Relaxed structures: amorphous SiO2/HfO2 with an oxide layer of 75% Nb and 25% Ce

Each slab has the added oxide between SiO2 below and HfO2 above. Learned potentials melted, quenched and relaxed it. DFT then relaxed only its middle, for up to 12 steps.

A slab (Ce2Hf24Nb6O115Si24), relaxed in r2SCAN:
171
Lattice="10.5 0 0 0 10.5 0 0 0 30" pbc="T T F"
O 0.84 8.941 5.34
O 9.098 7.178 5.582
O 3.725 9.862 5.603
O 5.346 7.885 5.659
O 8.989 4.465 5.845
O 6.382 10.398 5.794
O 1.665 0.791 5.907
O 8.192 1.866 6
O 4.191 5.452 6.035
Si 2.143 9.735 6.044
O 2.261 3.598 6.071
O 6.791 5.821 6.06
Si 9.937 8.491 6.119
Si 5.168 9.394 6.227
O 8.937 9.77 6.209
Si 8.383 5.905 6.329
Si 7.77 0.373 6.508
Si 5.375 6.476 6.458
Si 1.586 2.216 6.669
Si 9.028 3.075 6.696
O 0.037 2.566 6.875
Si 2.922 4.879 6.863
O 1.899 6.135 7.102
O 2.336 8.826 7.405
O 10.449 7.977 7.574
Si 1.474 7.513 7.882
O 5.347 9.317 7.856
O 8.534 5.994 7.954
O 7.542 0.557 8.103
O 2.355 1.893 8.055
O 5.153 6.781 8.055
O 8.458 3.424 8.194
O 3.437 4.273 8.294
Si 5.214 8.133 8.97
Si 2.932 2.97 9.109
Si 8.52 4.809 9.065
O 1.378 6.981 9.394
O 4.294 2.147 9.498
Si 7.587 0.699 9.72
O 7.064 5.075 9.768
O 6.657 8.059 9.809
O 3.946 8.243 9.945
O 8.515 1.9 10.232
O 8.438 9.919 10.177
O 9.443 4.361 10.358
O 6.152 0.767 10.527
O 9.487 7.622 10.489
O 2.434 3.532 10.554
Si 8.043 8.447 10.624
Si 0.61 7.535 10.708
Si 4.633 1.294 10.819
O 1.467 8.925 10.941
O 3.602 0.064 11.037
Si 3.109 9.027 11.113
Si 8.788 3.101 11.245
O 4.915 4.7 11.239
Si 6.526 4.854 11.276
Si 3.621 3.825 11.69
O 7.345 3.566 11.862
O 0.926 6.465 11.885
O 4.265 2.351 12.05
O 6.952 6.074 12.22
O 7.732 8.493 12.212
O 9.723 2.573 12.445
O 3.388 8.373 12.556
O 2.845 4.728 12.804
Si 1.476 5.577 13.107
Si 7.462 7.243 13.196
O 0.399 4.507 13.62
Si 10.143 3.124 13.915
O 8.862 6.905 13.995
O 6.25 7.654 14.202
O 4.383 10.445 14.196
O 0.611 9.043 14.329
O 1.599 6.542 14.428
Ce 2.885 8.955 14.53
O 0.627 2.102 14.709
O 5.711 2.364 14.696
O 8.884 3.43 14.854
O 6.698 5.134 14.89
Nb 10.166 7.758 15.145
Nb 7.064 3.378 15.472
Nb 4.417 1.197 15.567
Nb 5.551 6.567 15.607
O 4.286 5.071 15.783
O 3.802 7.499 15.851
O 8.823 8.901 15.856
O 2.57 0.293 15.963
O 3.162 2.696 15.987
O 7.935 1.256 16.168
Nb 1.481 1.91 16.419
Ce 2.454 5.519 16.474
O 0.537 7.227 16.746
O 5.321 0.431 16.905
O 0.931 3.753 16.94
O 0.071 0.51 17.01
Nb 8.707 10.397 16.996
O 6.512 3.686 17.134
O 6.297 7.235 17.091
O 7.465 9.885 18.409
O 1.855 1.865 18.53
O 4.444 5.535 18.631
O 1.837 5.687 18.636
O 9.79 9.153 18.648
O 4.513 2.196 18.749
O 9.827 5.615 18.772
O 9.835 2.107 18.876
O 4.835 9.036 18.923
O 1.831 9.099 18.881
Hf 5.676 0.477 19.005
O 7.019 2.084 18.965
Hf 0.363 3.88 19.019
O 6.991 5.559 18.997
Hf 0.457 7.402 19.025
Hf 5.794 3.813 19.128
Hf 5.653 7.16 19.08
Hf 0.525 0.3 19.171
Hf 3.133 2.116 20.252
Hf 3.103 5.56 20.292
Hf 8.432 5.641 20.328
Hf 3.243 9.076 20.313
Hf 8.349 9.196 20.28
Hf 8.402 2.116 20.367
O 4.228 0.392 20.493
O 9.496 7.444 20.469
O 9.54 0.317 20.602
O 1.69 3.817 20.591
O 4.24 3.873 20.585
O 9.483 3.896 20.563
O 4.215 7.242 20.566
O 6.96 7.547 20.629
O 1.678 7.265 20.713
O 6.941 0.261 20.765
O 1.751 0.432 20.774
O 6.983 3.821 20.81
O 2.858 2.104 22.424
O 8.107 2.115 22.415
O 2.86 5.61 22.422
O 8.11 5.601 22.415
O 2.857 9.107 22.423
O 8.105 9.103 22.414
O 0.333 2.109 22.61
O 5.581 2.109 22.61
O 0.336 5.609 22.614
O 5.584 5.607 22.608
O 0.331 9.109 22.609
O 5.579 9.109 22.611
Hf 1.45 0.358 22.905
Hf 6.696 0.358 22.898
Hf 1.453 3.858 22.906
Hf 6.704 3.858 22.901
Hf 1.452 7.359 22.907
Hf 6.699 7.358 22.897
Hf 4.118 2.106 24.006
Hf 9.365 2.108 23.999
Hf 4.12 5.606 24.003
Hf 9.365 5.605 24.001
Hf 4.115 9.106 24.006
Hf 9.363 9.106 23.998
O 0.014 0.357 24.427
O 2.824 0.357 24.377
O 5.266 0.358 24.43
O 8.073 0.359 24.363
O 0.018 3.856 24.429
O 2.829 3.859 24.375
O 5.271 3.857 24.428
O 8.076 3.86 24.376
O 0.015 7.359 24.431
O 2.827 7.359 24.379
O 5.269 7.356 24.427
O 8.075 7.355 24.367

A slab (Ce2Hf24Nb6O115Si24), relaxed in r2SCAN:
171
Lattice="10.5 0 0 0 10.5 0 0 0 30" pbc="T T F"
O 9.739 0.756 5.34
O 1.187 9.284 5.47
O 9.006 8.667 5.668
O 8.738 3.546 5.767
O 8.251 6.157 5.751
Si 10.173 9.781 5.926
O 2.245 6.961 6.127
O 3.973 8.956 6.069
O 6.047 0.08 6.185
Si 9.345 2.083 6.25
O 5.645 2.652 6.276
O 3.972 4.904 6.276
O 6.487 8.022 6.338
Si 2.411 8.58 6.341
Si 8.047 7.609 6.465
Si 8.325 4.835 6.688
Si 5.438 9.182 6.744
O 3.032 2.526 6.794
O 0.265 2.458 6.917
Si 4.377 3.445 6.908
Si 6.451 1.424 6.988
O 8.058 1.578 7.111
Si 2.793 5.747 7.055
Si 1.647 2.975 7.549
O 1.712 4.614 7.527
O 6.914 4.845 7.535
O 10.213 9.863 7.547
O 9.506 5.06 7.801
O 2.159 9.079 7.877
O 8.411 7.379 8.074
O 3.34 6.514 8.367
O 5.422 9.258 8.387
O 5.941 1.275 8.521
O 4.755 3.789 8.468
O 0.404 7.352 8.47
Si 0.667 8.96 8.491
Si 9.608 6.411 8.699
Si 6.05 4.673 8.916
O 1.731 2.239 8.978
Si 5.683 10.465 9.456
O 5.438 5.903 9.739
O 7.191 3.964 9.825
Si 3.908 6.465 9.887
O 0.528 9.52 9.999
O 9.257 5.918 10.174
O 4.066 7.951 10.4
O 4.39 10.453 10.448
O 6.967 10.361 10.467
Si 2.09 2.441 10.563
Si 8.283 4.693 10.744
O 3.676 2.639 10.917
O 2.965 5.713 10.957
O 1.345 3.752 11.166
O 1.368 1.188 11.374
O 9.19 3.611 11.438
Si 3.919 9.194 11.381
Si 1.012 10.073 11.465
O 7.521 5.623 11.793
O 2.403 9.369 11.85
Si 7.093 0.557 11.96
Si 1.793 5.132 11.953
O 5.879 1.61 12.099
O 8.499 1.303 12.219
O 0.578 6.191 12.18
Si 4.632 2.642 12.289
Ce 9.178 7.225 12.594
O 10.43 9.557 12.568
O 5.298 4.106 12.671
O 4.761 8.92 12.713
Si 8.929 2.757 12.809
O 7.126 9.851 13.04
O 6.867 7.314 13.254
O 3.621 2.093 13.41
O 2.336 4.595 13.397
O 10.304 2.792 13.597
Nb 6.78 5.099 13.589
Si 6.104 8.702 13.601
O 7.689 3.379 13.674
Hf 1.743 2.494 13.935
O 8.714 5.703 14.16
O 1.267 0.619 14.361
O 9.759 7.942 14.481
Nb 10.49 9.814 14.738
O 5.759 5.647 14.974
O 5.788 8.83 15.149
O 8.884 0.02 15.354
Ce 3.551 5.366 15.427
O 1.458 6.364 15.596
Hf 10.054 6.238 15.726
O 1.788 3.163 15.802
O 4.466 3.514 15.989
O 3.556 7.965 16.069
O 0.91 9.075 16.113
O 6.087 0.543 16.355
O 9.903 4.492 16.637
O 9.642 1.879 16.831
Nb 4.78 9.345 16.755
Nb 7.902 0.911 16.901
O 3.667 0.602 17.102
Nb 0.496 3.037 17.157
Hf 5.028 2.203 17.259
Hf 1.952 7.752 17.387
O 3.159 5.755 17.462
O 7.068 2.467 17.599
O 10.247 6.941 17.603
O 5.856 8.792 18.091
O 3.455 8.903 18.33
O 8.197 10.38 18.361
O 1.298 1.83 18.499
O 1.096 9.363 18.717
O 0.828 4.226 18.784
O 4.408 3.364 18.868
Hf 2.619 0.292 18.994
O 8.323 4.92 18.968
Nb 9.96 5.697 19.142
Hf 3.462 5.436 19.414
O 1.815 6.79 19.38
O 4.642 0.556 19.497
O 4.656 6.831 19.945
Hf 4.813 8.8 20.046
O 9.481 1.905 20.233
Hf 8.188 0.189 20.344
O 6.819 1.735 20.387
Hf 0.998 2.855 20.409
Hf 7.999 3.436 20.4
O 9.845 7.026 20.359
Hf 0.896 8.379 20.428
O 2.674 1.683 20.605
Hf 4.788 2.327 20.564
O 2.825 9.394 20.774
O 6.508 9.575 20.849
O 6.187 4.113 20.908
O 2.647 4.311 20.855
O 9.918 4.354 20.883
O 9.868 9.699 20.903
O 1.063 3.063 22.523
O 4.588 3.064 22.525
O 8.076 3.062 22.529
O 1.078 8.314 22.521
O 4.598 8.316 22.518
O 8.088 8.313 22.523
O 1.079 0.342 22.714
O 4.583 0.343 22.712
O 8.082 0.343 22.721
O 1.08 5.589 22.721
O 4.586 5.591 22.722
O 8.082 5.592 22.727
Hf 2.83 4.483 23.006
Hf 6.333 4.478 23.014
Hf 9.828 4.477 23.012
Hf 2.832 9.733 22.998
Hf 6.334 9.729 23.002
Hf 9.829 9.728 23.005
Hf 1.075 1.815 24.106
Hf 4.58 1.814 24.107
Hf 8.078 1.815 24.114
Hf 1.084 7.067 24.107
Hf 4.588 7.069 24.106
Hf 8.086 7.069 24.113
O 2.829 0.674 24.524
O 6.325 0.668 24.529
O 9.83 0.669 24.532
O 2.822 3.113 24.473
O 6.327 3.111 24.491
O 9.821 3.112 24.489
O 2.834 5.927 24.53
O 6.333 5.923 24.538
O 9.837 5.921 24.536
O 2.839 8.367 24.47
O 6.338 8.365 24.482
O 9.834 8.364 24.484

A slab (Ce2Hf24Nb6O115Si24), relaxed in r2SCAN:
171
Lattice="10.5 0 0 0 10.5 0 0 0 29" pbc="T T F"
O 8.508 2.124 5.033
O 8 7.351 5.044
O 0.157 7.94 5.001
O 2.84 7.321 5.083
O 0.565 1.267 5.188
O 5.411 6.386 5.248
O 2.162 9.77 5.197
O 5.884 2.443 5.273
O 3.276 1.653 5.404
O 7.429 4.682 5.401
O 9.048 9.944 5.399
Si 1.643 8.293 5.58
Si 9.2 8.319 5.65
Si 9.534 1 5.666
Si 7.337 3.072 5.707
Si 6.974 6.236 5.72
Si 1.981 0.748 5.813
Si 3.934 6.487 5.942
Si 4.66 1.943 6.222
O 3.195 5.057 6.168
O 4.979 0.571 7.038
O 1.437 8.235 7.177
O 9.583 1.3 7.27
O 7.467 2.858 7.315
O 4.41 3.12 7.312
O 7.012 6.582 7.321
O 9.196 7.953 7.253
O 4.149 7.168 7.384
O 1.915 0.639 7.458
Si 3.121 4.091 7.455
O 1.792 3.168 7.587
O 7.395 0.229 7.885
Si 8.22 1.629 8.073
Si 5.835 0.018 8.291
Si 8.152 7.243 8.281
Si 1.863 1.843 8.55
O 5.312 9.051 8.639
Si 4.242 7.86 8.81
Si 1.272 8.107 8.794
O 3.13 4.928 8.871
O 8.819 5.904 8.977
O 0.737 6.598 9.22
O 2.792 8.381 9.302
O 0.578 1.779 9.434
O 3.139 1.722 9.523
O 7.699 8.161 9.521
O 5.809 0.981 9.609
O 8.512 2.103 9.588
O 0.377 9.289 9.568
O 4.692 6.726 9.867
Si 10.067 5.683 9.981
Si 9.913 2.357 10.335
Si 3.59 5.594 10.307
O 10.162 4.025 10.396
Si 0.549 10.089 11.006
Si 3.052 1.288 11.09
Si 7.215 8.319 11.053
O 2.061 0.046 11.217
Si 5.953 0.632 11.195
O 4.206 4.366 11.181
O 6.191 9.527 11.214
O 10.04 0.944 11.398
O 2.534 6.275 11.354
O 9.8 6.474 11.367
O 4.46 0.921 11.748
O 6.489 7.091 11.781
O 2.413 2.547 11.891
O 8.508 8.686 12.02
O 7.117 1.274 12.094
O 0.451 8.889 12.131
Si 3.436 3.681 12.429
Si 9.808 7.732 12.379
O 4.056 8.296 13.051
O 4.543 3.089 13.447
O 2.667 4.626 13.522
Ce 2.533 6.953 13.516
Nb 5.76 7.512 13.522
Ce 8.399 0.454 13.697
O 4.928 5.952 13.777
O 10.134 7.133 13.829
O 6.522 9.684 14.129
O 7.548 7.214 14.2
O 8.804 2.371 14.415
Nb 4.219 4.211 14.985
O 9.797 9.883 14.958
O 6.105 4.083 15.344
O 8.763 4.814 15.442
Nb 8.844 6.612 15.448
O 2.216 8.184 15.466
O 4.978 8.105 15.623
Nb 7.649 3.152 15.743
O 3.3 5.771 15.694
O 4.039 0.307 15.787
Nb 5.58 9.853 15.768
O 6.977 1.31 15.959
O 3.538 2.977 16.095
Hf 0.605 9.182 16.301
O 10.466 7.059 16.376
O 7.476 7.161 16.723
O 1.427 0.425 17.097
Hf 3.363 7.152 17.075
Hf 3.446 1.42 17.427
O 7.654 3.313 17.611
O 6.054 10.063 17.613
O 10.126 3.559 17.858
O 9.755 8.818 17.893
O 5.395 5.266 18.026
O 1.868 8.321 17.969
O 8.991 0.819 18.16
O 5.064 7.709 18.177
Hf 7.047 1.338 18.267
Hf 0.282 1.765 18.302
O 5.165 2.211 18.252
O 2.145 2.611 18.331
O 2.162 5.829 18.289
O 8.843 6.022 18.383
Nb 6.813 6.551 18.418
Hf 0.228 6.853 18.489
O 3.666 0.022 18.996
Hf 5.556 3.864 19.483
Hf 9.003 4.247 19.456
Hf 5.382 9.242 19.502
Hf 1.837 4.204 19.562
Hf 9.145 9.729 19.562
Hf 2.05 9.452 19.652
O 0.422 0.229 19.765
O 7.112 5.23 19.832
O 7.076 7.937 19.807
O 7.15 10.475 19.784
O 0.184 5.399 19.926
O 7.247 2.691 19.982
O 0.188 2.85 20.105
O 3.694 3.548 20.105
O 0.232 8.156 20.082
O 3.643 8.253 20.166
O 1.954 4.044 21.704
O 8.953 4.045 21.699
O 5.451 4.05 21.702
O 1.955 9.292 21.703
O 5.452 9.299 21.7
O 8.949 9.295 21.7
O 1.952 1.515 21.896
O 5.451 1.522 21.894
O 8.953 1.518 21.896
O 1.952 6.765 21.897
O 5.452 6.772 21.9
O 8.952 6.767 21.891
Hf 0.203 2.632 22.185
Hf 3.701 2.635 22.185
Hf 7.202 2.636 22.183
Hf 0.202 7.881 22.182
Hf 3.7 7.884 22.187
Hf 7.203 7.886 22.183
Hf 1.951 0.045 23.287
Hf 5.451 0.049 23.284
Hf 8.95 0.047 23.285
Hf 1.951 5.295 23.289
Hf 5.451 5.299 23.288
Hf 8.951 5.298 23.283
O 0.202 1.193 23.715
O 3.701 1.195 23.711
O 7.2 1.196 23.709
O 0.202 4.002 23.657
O 3.703 4.003 23.66
O 7.202 4.004 23.657
O 0.199 6.444 23.712
O 3.7 6.445 23.715
O 7.205 6.446 23.71
O 0.2 9.251 23.654
O 3.703 9.253 23.66
O 7.202 9.254 23.658

A slab (Ce2Hf24Nb6O115Si24), relaxed in r2SCAN:
171
Lattice="10.5 0 0 0 10.5 0 0 0 30" pbc="T T F"
O 2.934 7.616 5.184
O 2.021 5.082 5.338
O 2.283 10.496 5.552
O 10.009 3.853 5.703
O 4.697 5.555 5.742
Si 3.159 6.142 5.868
O 1.854 2.555 5.957
O 7.084 4.106 5.958
Si 1.091 3.98 6.136
Si 2.674 8.983 6.066
O 6.705 0.15 6.316
Si 2.622 1.268 6.536
O 4.266 1.364 6.524
Si 8.585 3.684 6.549
O 9.384 10.019 6.513
Si 6.032 5.204 6.632
O 4.204 9.258 6.643
Si 5.177 0.056 6.923
O 8.49 2.088 6.893
O 6.965 6.523 6.886
O 1.292 8.655 6.897
Si 8.154 0.487 7.044
O 9.471 7.399 7.116
Si 10.236 8.835 7.309
O 2.877 6.383 7.455
O 1.141 4.42 7.702
O 8.774 4.814 7.73
Si 8.352 6.4 7.748
O 2.164 1.002 8.096
O 5.543 4.683 8.106
Si 2.068 5.465 8.518
O 5.476 10.496 8.486
O 8.065 0.122 8.622
O 10.206 9.215 8.889
O 4.248 2.395 9.169
O 7.867 6.778 9.23
Si 4.662 3.986 9.319
O 3.217 4.726 9.402
Si 3.079 1.24 9.474
O 1.183 6.383 9.511
Si 8.979 9.878 9.716
O 5.588 8.291 9.848
O 3.448 10.164 9.832
Si 5.03 9.818 9.852
Si 7.027 7.654 10.285
O 8.058 8.866 10.606
O 5.574 4.241 10.663
O 9.492 0.475 10.76
O 2.466 1.746 10.886
O 5.579 0.129 11.125
Si 0.896 6.788 11.057
O 0.81 8.409 11.265
O 9.973 6.162 11.491
O 6.64 6.637 11.494
Si 6.48 4.987 11.79
O 8.026 4.466 11.886
O 2.08 6.273 12.034
Si 9.199 0.638 12.335
Si 2.583 1.366 12.477
O 9.884 2.021 12.678
Si 9.162 5.377 12.655
Si 0.822 9.186 12.693
O 1.83 10.436 12.662
O 7.661 0.847 12.782
Nb 5.957 0.122 13.004
O 6.389 8.897 13.088
O 9.835 9.805 13.055
O 4.048 1.185 13.214
O 1.825 2.613 13.197
O 5.899 5.092 13.277
O 10.279 4.46 13.438
O 4.347 7.474 13.49
Si 0.299 2.932 13.61
O 8.433 6.447 13.652
Nb 2.762 6.72 13.792
O 1.113 8.079 13.849
Hf 6.4 6.984 13.98
O 3.275 4.945 14.242
O 5.767 0.364 14.918
O 0.099 2.424 15.135
O 7.307 8.107 15.482
Ce 9.538 8.185 15.547
Nb 4.039 1.141 15.646
O 2.826 10.439 15.648
O 2.66 7.008 15.701
O 3.017 2.757 15.831
Nb 4.342 4.675 15.82
O 5.604 6.155 15.786
O 9.234 10.495 15.774
Si 9.562 1.554 16.096
O 8.116 2.3 16.108
O 5.561 3.297 16.086
O 8.985 6.417 16.63
O 0.721 5.01 16.838
Ce 6.909 10.208 16.939
O 0.634 8.116 16.96
Hf 1.611 3.138 17.335
O 3.235 4.904 17.267
Nb 1.764 6.637 17.331
O 4.893 0.886 17.374
O 10.499 1.749 17.432
Hf 6.994 6.994 17.424
O 5.555 8.591 17.383
Nb 6.969 3.071 17.625
O 7.185 4.934 17.561
O 8.337 8.698 17.786
Hf 9.551 5.137 18.227
O 7.698 1.101 18.328
O 8.64 3.359 18.648
O 2.882 7.164 18.733
O 2.794 2.533 18.767
O 5.693 2.901 18.93
O 0.548 3.749 19.015
O 0.447 6.493 18.985
O 8.456 6.563 19.184
O 5.907 6.965 19.235
Hf 4.465 8.513 19.224
O 10.368 10.298 19.313
Hf 9.656 8.401 19.446
O 3.079 10.107 19.353
Hf 4.514 1.277 19.505
Hf 9.462 1.628 19.452
O 5.683 9.992 19.886
Hf 1.831 3.402 20.607
O 0.934 8.413 20.609
Hf 1.885 6.575 20.703
Hf 1.528 10.36 20.711
O 3.165 4.953 20.752
Hf 7.12 6.338 20.752
O 0.465 1.719 20.948
O 8.381 8.796 20.864
O 8.353 1.149 21.016
O 3.046 1.588 20.974
O 8.07 4.523 21.049
O 3.817 7.953 21.036
O 5.668 1.573 21.271
O 0.595 5.039 21.287
Hf 6.804 10.286 21.813
O 5.773 5.466 21.956
Hf 6.801 3.318 22.162
O 8.282 6.759 22.334
O 6.22 8.269 22.518
O 2.693 10.077 22.517
O 2.328 3.433 22.642
O 0.204 10.052 22.64
O 2.547 6.693 22.657
Hf 3.904 1.441 22.779
Hf 9.51 1.298 22.931
O 4.952 3.259 22.932
Hf 9.543 5.121 22.897
O 0.089 6.911 22.895
Hf 3.847 5.054 22.956
Hf 4.135 8.478 22.965
O 10.198 3.217 23.136
O 5.131 10.402 23.203
O 7.691 2.089 23.293
Hf 9.206 8.421 23.302
O 8.203 10.214 23.3
O 7.634 4.633 23.676
Hf 6.761 6.497 23.755
O 4.765 6.644 24.017
Hf 1.511 10.151 24.23
Hf 1.335 3.266 24.336
O 2.723 1.482 24.442
Hf 1.45 6.804 24.355
O 0.219 1.301 24.624
O 2.804 8.529 24.596
O 2.716 4.908 24.665
O 0.24 5.091 24.677
O 8.036 7.624 24.707
O 0.277 8.561 24.78

A slab (Ce2Hf24Nb6O115Si24), relaxed in r2SCAN:
171
Lattice="10.5 0 0 0 10.5 0 0 0 30" pbc="T T F"
O 0.076 7.246 5.255
O 2.615 6.814 5.431
O 3.907 4.44 5.835
O 7.717 6.801 5.784
O 5.443 2.107 5.922
O 1.752 9.341 5.897
O 6.523 4.466 5.973
Si 1.427 7.761 6.007
O 3.986 0.092 6.081
O 5.176 6.732 6.073
Si 9.23 7.217 6.184
Si 3.738 6.014 6.263
O 6.92 10.473 6.267
Si 5.208 3.607 6.399
O 9.103 8.836 6.37
Si 6.545 5.991 6.54
Si 5.449 0.635 6.601
Si 2.524 10.424 6.829
Si 8.323 10.082 7.038
O 1.488 1.186 7.054
O 9.348 0.839 7.24
O 9.539 5.99 7.228
O 10.342 3.313 7.269
O 1.266 7.563 7.623
Si 0.108 1.765 7.749
O 3.376 6.123 7.848
O 5.057 3.62 8.015
Si 10.142 4.735 8.049
O 5.37 0.556 8.22
O 6.45 5.825 8.191
O 2.964 9.984 8.347
O 7.96 9.428 8.464
Si 2.001 6.512 8.619
O 1.083 5.178 8.659
Si 5.653 4.68 9.078
Si 4.172 0.146 9.226
O 0.269 1.785 9.332
O 9.202 4.412 9.294
O 10.44 9.6 9.713
O 4.818 9.383 9.946
Si 8.779 9.574 9.896
O 6.788 3.885 9.973
O 2.228 7.152 10.059
O 3.572 1.273 10.175
O 4.496 4.918 10.229
Si 0.03 0.619 10.413
Si 8.217 4.381 10.54
O 8.891 0.524 10.726
O 8.261 8.452 10.941
O 7.957 5.901 11.041
O 5.788 7.393 11.149
Si 4.933 8.751 11.384
O 1.208 0.929 11.48
Si 2.716 1.618 11.516
O 2.752 3.241 11.544
Si 7.332 7.26 11.527
Si 3.78 4.503 11.649
Si 2.357 7.218 11.675
O 8.921 3.576 11.769
O 3.496 8.355 12.014
O 2.927 5.777 12.16
O 1.017 7.655 12.416
O 5.58 9.825 12.394
O 3.46 0.972 12.776
O 4.853 4.149 12.85
O 9.624 5.649 13.239
O 7.365 7.394 13.163
Si 9.025 4.156 13.312
O 7.47 4.16 13.765
Ce 9.881 7.631 13.803
Nb 4.359 10.172 13.911
O 9.932 3.375 14.407
O 2.673 9.469 14.432
Nb 5.729 4.162 14.536
Si 6.451 7.46 14.556
O 5.298 8.547 14.609
O 5.833 5.998 14.947
O 10.322 9.423 14.867
O 1 1.456 15.12
O 4.692 0.87 15.211
O 7.7 7.839 15.533
Nb 1.399 10.239 15.55
O 4.44 3.522 15.699
O 10.379 6.751 15.72
O 6.887 2.844 15.822
O 7.641 10.452 16.123
Nb 0.084 2.996 16.181
Si 7.711 8.943 16.741
Hf 3.909 1.906 16.937
O 1.898 3.218 16.893
O 2.522 0.511 17.032
Nb 7.458 1.635 17.022
O 9.453 1.714 16.989
O 1.465 8.882 17.029
O 9.655 4.329 17.106
O 2.107 6.225 17.33
Nb 0.597 7.233 17.315
O 5.697 1.072 17.636
O 9.079 8.709 17.584
O 6.453 8.718 17.704
O 4.213 3.182 18.645
O 7.444 3.041 18.698
Ce 2.256 4.53 18.773
O 0.073 6.028 18.899
O 3.926 8.616 18.948
O 7.691 0.356 18.999
O 7.434 5.659 19.044
O 0.508 0.539 19.119
O 3.849 0.625 19.105
O 0.431 3.365 19.144
O 4.223 5.754 19.081
Hf 5.559 9.856 19.071
Hf 9.175 4.408 19.154
O 0.559 8.47 19.158
Hf 2.245 9.771 19.243
Hf 9.431 9.779 19.338
Hf 5.765 4.462 19.365
O 5.919 8.237 20.441
Hf 7.51 1.766 20.543
Hf 4.012 7.199 20.48
Hf 0.538 1.945 20.587
Hf 3.998 1.915 20.604
O 2.353 3.012 20.644
Hf 7.481 6.969 20.615
Hf 0.517 7.077 20.631
O 9.031 8.248 20.585
O 9.115 2.989 20.7
O 5.785 3.022 20.764
O 2.294 8.301 20.8
O 5.765 0.46 20.93
O 2.159 5.787 20.864
O 2.23 0.483 21.029
O 9.258 5.681 21.014
O 9.25 0.484 21.057
O 5.774 5.692 21.058
O 0.495 1.613 22.689
O 3.986 1.613 22.688
O 7.492 1.608 22.686
O 0.499 6.86 22.669
O 3.982 6.861 22.671
O 7.492 6.855 22.667
O 0.494 4.331 22.881
O 3.994 4.332 22.881
O 7.493 4.326 22.872
O 0.496 9.585 22.871
O 3.992 9.585 22.871
O 7.494 9.581 22.865
Hf 2.244 0.204 23.169
Hf 5.744 0.199 23.164
Hf 9.245 0.198 23.164
Hf 2.243 5.448 23.16
Hf 5.744 5.443 23.155
Hf 9.244 5.442 23.155
Hf 0.493 2.861 24.276
Hf 3.993 2.862 24.275
Hf 7.494 2.859 24.272
Hf 0.496 8.108 24.256
Hf 3.992 8.11 24.257
Hf 7.494 8.107 24.251
O 5.744 1.563 24.641
O 9.243 1.561 24.644
O 2.242 6.816 24.635
O 5.742 6.814 24.622
O 9.245 6.811 24.623
O 2.243 1.566 24.651
O 2.244 4.011 24.694
O 5.747 4.008 24.694
O 9.24 4.006 24.693
O 2.244 9.258 24.688
O 5.746 9.254 24.683
O 9.242 9.252 24.681
